Relaxed structures from a DFT study of SiCl3CH2CHCH2 adsorbed on Si-terminated MnP-type RhSi(011) (axes b < a < c)

They can include metastable forms and reference structures, such as a clean host or a free molecule. Learned potentials proposed many of the starting structures, and made any amorphous part.

A slab (C3Cl3H5Rh48Si49), relaxed in rev-vdW-DF2 with the first 48 atoms held:
108
Lattice="13.2151 0 0 -5.5688 11.9845 0 0 0 25" pbc="T T F"
Si 12.645 1.027 6
Si 5.431 1.414 6
Si 7.949 4.023 6
Si 0.735 4.41 6
Si 3.253 7.019 6
Si 9.255 7.406 6
Si -1.443 10.016 6
Si 4.559 10.403 6
Rh 10.353 0.718 6.726
Rh 1.421 2.201 6.726
Rh 5.657 3.714 6.726
Rh 9.94 5.197 6.726
Rh 0.961 6.71 6.726
Rh 5.244 8.194 6.726
Rh -3.735 9.707 6.726
Rh 0.548 11.19 6.726
Rh 3.475 0.243 6.992
Rh 7.711 1.756 6.992
Rh -1.221 3.239 6.992
Rh 3.015 4.752 6.992
Rh 7.298 6.235 6.992
Rh -1.681 7.748 6.992
Rh 2.602 9.231 6.992
Rh 6.838 10.744 6.992
Si 3.701 2.543 7.718
Si 9.702 2.93 7.718
Si -0.995 5.539 7.718
Si 5.006 5.926 7.718
Si 7.524 8.535 7.718
Si 0.31 8.922 7.718
Si 2.828 11.531 7.718
Si -4.386 11.918 7.718
Si 0.161 2.173 8.795
Si 6.162 2.559 8.795
Si 8.68 5.169 8.795
Si 1.466 5.556 8.795
Si 3.984 8.165 8.795
Si -3.23 8.552 8.795
Si -0.712 11.161 8.795
Si 5.289 11.548 8.795
Rh 6.848 0.35 9.521
Rh 11.084 1.863 9.521
Rh 2.152 3.346 9.521
Rh 6.388 4.859 9.521
Rh -2.544 6.343 9.521
Rh 1.692 7.856 9.521
Rh 5.975 9.339 9.521
Rh -3.004 10.852 9.521
Rh 4.221 1.395 9.733
Rh 8.441 2.919 9.73
Rh -0.472 4.391 9.733
Rh 8.054 7.389 9.718
Rh -0.952 8.912 9.732
Rh 3.354 10.38 9.724
Rh 7.568 11.91 9.723
Rh 3.768 5.947 9.782
Si 9.126 0.705 10.474
Si 1.929 1.079 10.488
Si 4.431 3.704 10.484
Si 10.449 4.076 10.48
Si -0.275 6.697 10.48
Si 5.78 7.096 10.488
Si 8.249 9.699 10.476
Si 1.055 10.074 10.473
Si 5.609 0.463 11.665
Si 11.711 0.788 11.661
Si 0.915 3.452 11.669
Si 7.005 3.786 11.662
Si 9.423 6.44 11.656
Si 2.274 6.759 11.65
Si 4.791 9.415 11.682
Si -2.393 9.784 11.671
Rh 7.109 6.171 12.223
Rh 2.434 9.145 12.228
Rh 6.843 10.565 12.231
Rh 3.31 0.16 12.268
Rh 7.713 1.572 12.252
Rh -1.386 3.161 12.264
Rh 3.004 4.552 12.263
Rh -1.694 7.566 12.252
Rh 0.715 1.159 12.503
Rh 5.017 2.636 12.5
Rh 9.226 4.154 12.496
Rh 0.305 5.63 12.511
Rh 4.444 7.142 12.533
Rh 8.83 8.608 12.465
Rh -0.16 10.153 12.495
Rh 4.147 11.61 12.485
Si 9.938 1.934 13.038
Si 5.256 4.943 13.047
Si -2 5.336 13.046
Si 0.52 7.945 13.034
Si 1.845 11.323 13.021
Si 2.708 2.332 13.054
Si -4.173 10.914 13.062
Si 6.575 8.326 13.257
H 3.814 8.86 14.507
C 4.409 7.942 14.611
H 2.814 6.45 14.856
C 5.833 8.264 15.008
C 3.671 6.883 15.405
H 6.31 7.431 15.552
H 5.948 9.194 15.584
H 4.329 6.04 15.68
Cl 1.556 9.033 16.503
Si 2.904 7.55 16.983
Cl 1.895 6.039 17.937
Cl 4.295 8.343 18.264

A slab (C3Cl3H5Rh48Si49), relaxed in rev-vdW-DF2 with the first 48 atoms held:
108
Lattice="13.2151 0 0 -5.5688 11.9845 0 0 0 25" pbc="T T F"
Si 12.645 1.027 6
Si 5.431 1.414 6
Si 7.949 4.023 6
Si 0.735 4.41 6
Si 3.253 7.019 6
Si 9.255 7.406 6
Si -1.443 10.016 6
Si 4.559 10.403 6
Rh 10.353 0.718 6.726
Rh 1.421 2.201 6.726
Rh 5.657 3.714 6.726
Rh 9.94 5.197 6.726
Rh 0.961 6.71 6.726
Rh 5.244 8.194 6.726
Rh -3.735 9.707 6.726
Rh 0.548 11.19 6.726
Rh 3.475 0.243 6.992
Rh 7.711 1.756 6.992
Rh -1.221 3.239 6.992
Rh 3.015 4.752 6.992
Rh 7.298 6.235 6.992
Rh -1.681 7.748 6.992
Rh 2.602 9.231 6.992
Rh 6.838 10.744 6.992
Si 3.701 2.543 7.718
Si 9.702 2.93 7.718
Si -0.995 5.539 7.718
Si 5.006 5.926 7.718
Si 7.524 8.535 7.718
Si 0.31 8.922 7.718
Si 2.828 11.531 7.718
Si -4.386 11.918 7.718
Si 0.161 2.173 8.795
Si 6.162 2.559 8.795
Si 8.68 5.169 8.795
Si 1.466 5.556 8.795
Si 3.984 8.165 8.795
Si -3.23 8.552 8.795
Si -0.712 11.161 8.795
Si 5.289 11.548 8.795
Rh 6.848 0.35 9.521
Rh 11.084 1.863 9.521
Rh 2.152 3.346 9.521
Rh 6.388 4.859 9.521
Rh -2.544 6.343 9.521
Rh 1.692 7.856 9.521
Rh 5.975 9.339 9.521
Rh -3.004 10.852 9.521
Rh 4.225 1.392 9.718
Rh 8.441 2.92 9.732
Rh -0.467 4.391 9.73
Rh 8.048 7.386 9.73
Rh -0.949 8.91 9.735
Rh 3.35 10.384 9.735
Rh 7.57 11.911 9.732
Rh 3.743 5.909 9.767
Si 9.122 0.708 10.482
Si 1.944 1.085 10.472
Si 4.416 3.698 10.476
Si 10.453 4.08 10.475
Si -0.264 6.695 10.484
Si 5.766 7.075 10.472
Si 8.257 9.694 10.485
Si 1.059 10.069 10.486
Si 2.319 6.808 11.65
Si 5.609 0.459 11.655
Si 11.696 0.787 11.66
Si 0.965 3.409 11.659
Si 7.008 3.79 11.666
Si 9.444 6.459 11.665
Si 4.746 9.458 11.667
Si -2.377 9.777 11.669
Rh 3.303 0.16 12.229
Rh -1.368 3.16 12.247
Rh 7.705 1.585 12.259
Rh 7.144 6.154 12.261
Rh -1.671 7.565 12.268
Rh 2.449 9.163 12.278
Rh 6.843 10.562 12.254
Rh 0.705 1.151 12.45
Rh 2.932 4.599 12.357
Rh 4.982 2.627 12.452
Rh 9.243 4.161 12.494
Rh 0.333 5.634 12.503
Rh 4.547 7.154 12.475
Rh 8.848 8.634 12.509
Rh -0.152 10.157 12.505
Rh 4.141 11.635 12.505
Si 9.944 1.955 13.042
Si 5.24 4.924 13.027
Si -1.974 5.332 13.03
Si 0.546 7.951 13.046
Si 6.539 8.334 13.038
Si 1.837 11.341 13.045
Si -4.142 10.944 13.056
Si 2.713 2.283 13.272
C 2.221 4.499 14.439
H 1.124 4.651 14.494
C 2.566 3.107 14.986
H 2.71 5.336 14.955
H 3.607 3.129 15.359
H 0.59 2.494 15.663
C 1.614 2.59 16.067
Cl -4.778 11.414 16.201
Cl 3.978 0.359 16.308
Si 2.072 0.935 16.819
H 1.56 3.307 16.907
Cl 1.945 1.011 18.867

A slab (C3Cl3H5Rh48Si49), relaxed in rev-vdW-DF2 with the first 48 atoms held:
108
Lattice="13.2151 0 0 -5.5688 11.9845 0 0 0 25" pbc="T T F"
Si 12.645 1.027 6
Si 5.431 1.414 6
Si 7.949 4.023 6
Si 0.735 4.41 6
Si 3.253 7.019 6
Si 9.255 7.406 6
Si -1.443 10.016 6
Si 4.559 10.403 6
Rh 10.353 0.718 6.726
Rh 1.421 2.201 6.726
Rh 5.657 3.714 6.726
Rh 9.94 5.197 6.726
Rh 0.961 6.71 6.726
Rh 5.244 8.194 6.726
Rh -3.735 9.707 6.726
Rh 0.548 11.19 6.726
Rh 3.475 0.243 6.992
Rh 7.711 1.756 6.992
Rh -1.221 3.239 6.992
Rh 3.015 4.752 6.992
Rh 7.298 6.235 6.992
Rh -1.681 7.748 6.992
Rh 2.602 9.231 6.992
Rh 6.838 10.744 6.992
Si 3.701 2.543 7.718
Si 9.702 2.93 7.718
Si -0.995 5.539 7.718
Si 5.006 5.926 7.718
Si 7.524 8.535 7.718
Si 0.31 8.922 7.718
Si 2.828 11.531 7.718
Si -4.386 11.918 7.718
Si 0.161 2.173 8.795
Si 6.162 2.559 8.795
Si 8.68 5.169 8.795
Si 1.466 5.556 8.795
Si 3.984 8.165 8.795
Si -3.23 8.552 8.795
Si -0.712 11.161 8.795
Si 5.289 11.548 8.795
Rh 6.848 0.35 9.521
Rh 11.084 1.863 9.521
Rh 2.152 3.346 9.521
Rh 6.388 4.859 9.521
Rh -2.544 6.343 9.521
Rh 1.692 7.856 9.521
Rh 5.975 9.339 9.521
Rh -3.004 10.852 9.521
Rh 4.228 1.394 9.738
Rh 8.45 2.927 9.742
Rh -0.483 4.364 9.708
Rh 3.742 5.926 9.726
Rh 8.053 7.386 9.735
Rh -0.953 8.933 9.668
Rh 3.342 10.379 9.741
Rh 7.568 11.913 9.728
Si -0.265 6.721 10.364
Si 9.124 0.708 10.492
Si 1.936 1.069 10.487
Si 4.437 3.709 10.468
Si 10.443 4.093 10.537
Si 5.751 7.076 10.484
Si 8.248 9.699 10.467
Si 1.05 10.05 10.529
Si 0.914 3.392 11.632
Si -2.364 9.81 11.642
Si 5.628 0.439 11.687
Si 11.703 0.818 11.678
Si 7.059 3.803 11.688
Si 9.497 6.429 11.738
Si 2.244 6.835 11.737
Si 4.707 9.463 11.673
Rh -1.677 7.592 12.038
Rh 3.006 4.574 12.216
Rh 6.834 10.574 12.244
Rh 3.326 0.176 12.281
Rh 7.719 1.584 12.276
Rh -1.394 3.183 12.276
Rh 0.306 5.564 12.257
Rh 7.152 6.173 12.263
Rh 2.418 9.143 12.301
Rh 0.723 1.161 12.516
Rh 5.027 2.647 12.485
Rh 4.531 7.161 12.499
Rh 8.848 8.637 12.475
Rh -0.165 10.112 12.544
Rh 4.144 11.645 12.516
Rh 9.279 4.22 12.581
Si 2.729 2.353 13.045
Si 5.243 4.952 13.011
Si 6.542 8.345 13.016
Si -4.145 10.929 13.035
Si 9.947 1.974 13.085
Si 1.83 11.309 13.088
Si -1.842 5.47 13.331
Si 0.319 7.801 13.356
H 1.464 5.43 14.645
C -1.438 6.253 15.069
C -0.045 6.975 15.127
H -2.248 6.984 15.235
C 1.062 5.973 15.526
Cl 3.456 8.211 15.56
H -1.5 5.512 15.885
H -0.119 7.777 15.884
H 0.648 5.189 16.19
Si 2.523 6.617 16.475
Cl 3.912 5.111 16.677
Cl 1.941 7.242 18.344

A slab (C3Cl3H5Rh48Si49), relaxed in rev-vdW-DF2 with the first 48 atoms held:
108
Lattice="13.2151 0 0 -5.5688 11.9845 0 0 0 25" pbc="T T F"
Si 12.645 1.027 6
Si 5.431 1.414 6
Si 7.949 4.023 6
Si 0.735 4.41 6
Si 3.253 7.019 6
Si 9.255 7.406 6
Si -1.443 10.016 6
Si 4.559 10.403 6
Rh 10.353 0.718 6.726
Rh 1.421 2.201 6.726
Rh 5.657 3.714 6.726
Rh 9.94 5.197 6.726
Rh 0.961 6.71 6.726
Rh 5.244 8.194 6.726
Rh -3.735 9.707 6.726
Rh 0.548 11.19 6.726
Rh 3.475 0.243 6.992
Rh 7.711 1.756 6.992
Rh -1.221 3.239 6.992
Rh 3.015 4.752 6.992
Rh 7.298 6.235 6.992
Rh -1.681 7.748 6.992
Rh 2.602 9.231 6.992
Rh 6.838 10.744 6.992
Si 3.701 2.543 7.718
Si 9.702 2.93 7.718
Si -0.995 5.539 7.718
Si 5.006 5.926 7.718
Si 7.524 8.535 7.718
Si 0.31 8.922 7.718
Si 2.828 11.531 7.718
Si -4.386 11.918 7.718
Si 0.161 2.173 8.795
Si 6.162 2.559 8.795
Si 8.68 5.169 8.795
Si 1.466 5.556 8.795
Si 3.984 8.165 8.795
Si -3.23 8.552 8.795
Si -0.712 11.161 8.795
Si 5.289 11.548 8.795
Rh 6.848 0.35 9.521
Rh 11.084 1.863 9.521
Rh 2.152 3.346 9.521
Rh 6.388 4.859 9.521
Rh -2.544 6.343 9.521
Rh 1.692 7.856 9.521
Rh 5.975 9.339 9.521
Rh -3.004 10.852 9.521
Rh 8.441 2.919 9.735
Rh -0.474 4.391 9.733
Rh 3.743 5.918 9.729
Rh 8.048 7.389 9.731
Rh -0.955 8.918 9.726
Rh 3.35 10.385 9.733
Rh 7.564 11.906 9.72
Rh 4.217 1.39 9.774
Si 9.122 0.71 10.486
Si 1.928 1.062 10.484
Si 4.424 3.72 10.462
Si 10.448 4.077 10.484
Si -0.269 6.705 10.474
Si 5.751 7.08 10.489
Si 8.249 9.71 10.478
Si 1.053 10.072 10.474
Si 5.632 0.472 11.648
Si 11.707 0.788 11.658
Si 0.912 3.458 11.661
Si 7.017 3.797 11.668
Si 9.435 6.446 11.66
Si 2.313 6.79 11.663
Si 4.742 9.454 11.67
Si -2.454 9.81 11.662
Rh -1.689 7.584 12.242
Rh 6.837 10.557 12.243
Rh 7.712 1.585 12.279
Rh -1.376 3.161 12.261
Rh 3.005 4.577 12.253
Rh 7.131 6.164 12.266
Rh 2.434 9.158 12.255
Rh 3.37 0.108 12.388
Rh 0.722 1.128 12.466
Rh 5.006 2.643 12.464
Rh 9.243 4.165 12.508
Rh 0.315 5.641 12.493
Rh 4.536 7.168 12.507
Rh 8.825 8.613 12.452
Rh -0.163 10.162 12.485
Rh 4.143 11.631 12.504
Si 9.944 1.95 13.046
Si 2.686 2.343 13.01
Si 5.235 4.947 13.03
Si -1.981 5.35 13.041
Si 0.536 7.947 13.031
Si 1.85 11.328 13.04
Si 6.537 8.349 13.07
Si -4.197 10.905 13.29
H -1.372 10.524 14.46
C -1.986 11.446 14.511
H 5.14 0.989 14.76
C -3.388 11.055 14.998
C 4.309 0.522 15.326
H -3.869 11.895 15.529
H 3.63 1.344 15.613
H -3.412 10.167 15.648
Cl 0.989 10.474 16.384
Si -0.431 11.886 16.888
Cl 6.091 1.468 17.811
Cl -1.733 11.02 18.215

A slab (C3Cl3H5Rh48Si49), relaxed in rev-vdW-DF2 with the first 48 atoms held:
108
Lattice="13.2151 0 0 -5.5688 11.9845 0 0 0 25" pbc="T T F"
Si 12.645 1.027 6
Si 5.431 1.414 6
Si 7.949 4.023 6
Si 0.735 4.41 6
Si 3.253 7.019 6
Si 9.255 7.406 6
Si -1.443 10.016 6
Si 4.559 10.403 6
Rh 10.353 0.718 6.726
Rh 1.421 2.201 6.726
Rh 5.657 3.714 6.726
Rh 9.94 5.197 6.726
Rh 0.961 6.71 6.726
Rh 5.244 8.194 6.726
Rh -3.735 9.707 6.726
Rh 0.548 11.19 6.726
Rh 3.475 0.243 6.992
Rh 7.711 1.756 6.992
Rh -1.221 3.239 6.992
Rh 3.015 4.752 6.992
Rh 7.298 6.235 6.992
Rh -1.681 7.748 6.992
Rh 2.602 9.231 6.992
Rh 6.838 10.744 6.992
Si 3.701 2.543 7.718
Si 9.702 2.93 7.718
Si -0.995 5.539 7.718
Si 5.006 5.926 7.718
Si 7.524 8.535 7.718
Si 0.31 8.922 7.718
Si 2.828 11.531 7.718
Si -4.386 11.918 7.718
Si 0.161 2.173 8.795
Si 6.162 2.559 8.795
Si 8.68 5.169 8.795
Si 1.466 5.556 8.795
Si 3.984 8.165 8.795
Si -3.23 8.552 8.795
Si -0.712 11.161 8.795
Si 5.289 11.548 8.795
Rh 6.848 0.35 9.521
Rh 11.084 1.863 9.521
Rh 2.152 3.346 9.521
Rh 6.388 4.859 9.521
Rh -2.544 6.343 9.521
Rh 1.692 7.856 9.521
Rh 5.975 9.339 9.521
Rh -3.004 10.852 9.521
Rh 4.224 1.391 9.726
Rh 8.442 2.919 9.727
Rh -0.474 4.394 9.733
Rh 3.744 5.915 9.731
Rh 8.047 7.387 9.731
Rh 3.357 10.384 9.713
Rh 7.568 11.909 9.732
Rh -0.93 8.943 9.784
Si 9.125 0.702 10.484
Si 1.927 1.085 10.479
Si 4.43 3.7 10.474
Si 10.449 4.077 10.481
Si -0.268 6.703 10.495
Si 5.753 7.073 10.477
Si 8.244 9.694 10.479
Si 1.08 10.096 10.475
Si 5.659 0.429 11.677
Si 11.701 0.799 11.67
Si 0.912 3.461 11.665
Si 7.012 3.779 11.661
Si 9.439 6.455 11.668
Si 2.299 6.779 11.664
Si 4.729 9.442 11.65
Si -2.426 9.754 11.657
Rh 3.306 0.156 12.24
Rh 7.712 1.567 12.238
Rh 2.415 9.159 12.192
Rh -1.387 3.163 12.264
Rh 3.018 4.569 12.252
Rh 7.132 6.157 12.259
Rh -1.69 7.552 12.285
Rh 6.827 10.564 12.251
Rh 0.715 1.165 12.505
Rh 5.02 2.622 12.49
Rh 9.23 4.162 12.493
Rh 0.323 5.635 12.508
Rh 4.527 7.152 12.489
Rh 8.82 8.626 12.508
Rh -0.255 10.14 12.516
Rh 4.141 11.612 12.488
Si 9.911 1.945 13.045
Si 2.717 2.339 13.02
Si 5.242 4.934 13.036
Si 6.516 8.331 13.04
Si -4.177 10.939 13.04
Si -1.989 5.33 13.056
Si 0.558 7.95 13.074
Si 1.875 11.295 13.224
C -0.267 10.966 14.555
H -0.839 11.902 14.577
H -0.828 10.16 15.049
C 1.168 11.159 14.996
H 6.822 1.306 15.437
H 1.57 10.207 15.384
Cl 4.42 11.004 15.707
C 7.003 0.344 15.951
Cl 9.619 2.24 16.413
Si 8.746 0.384 16.641
H 6.326 0.309 16.824
Cl 3.183 11.916 18.644
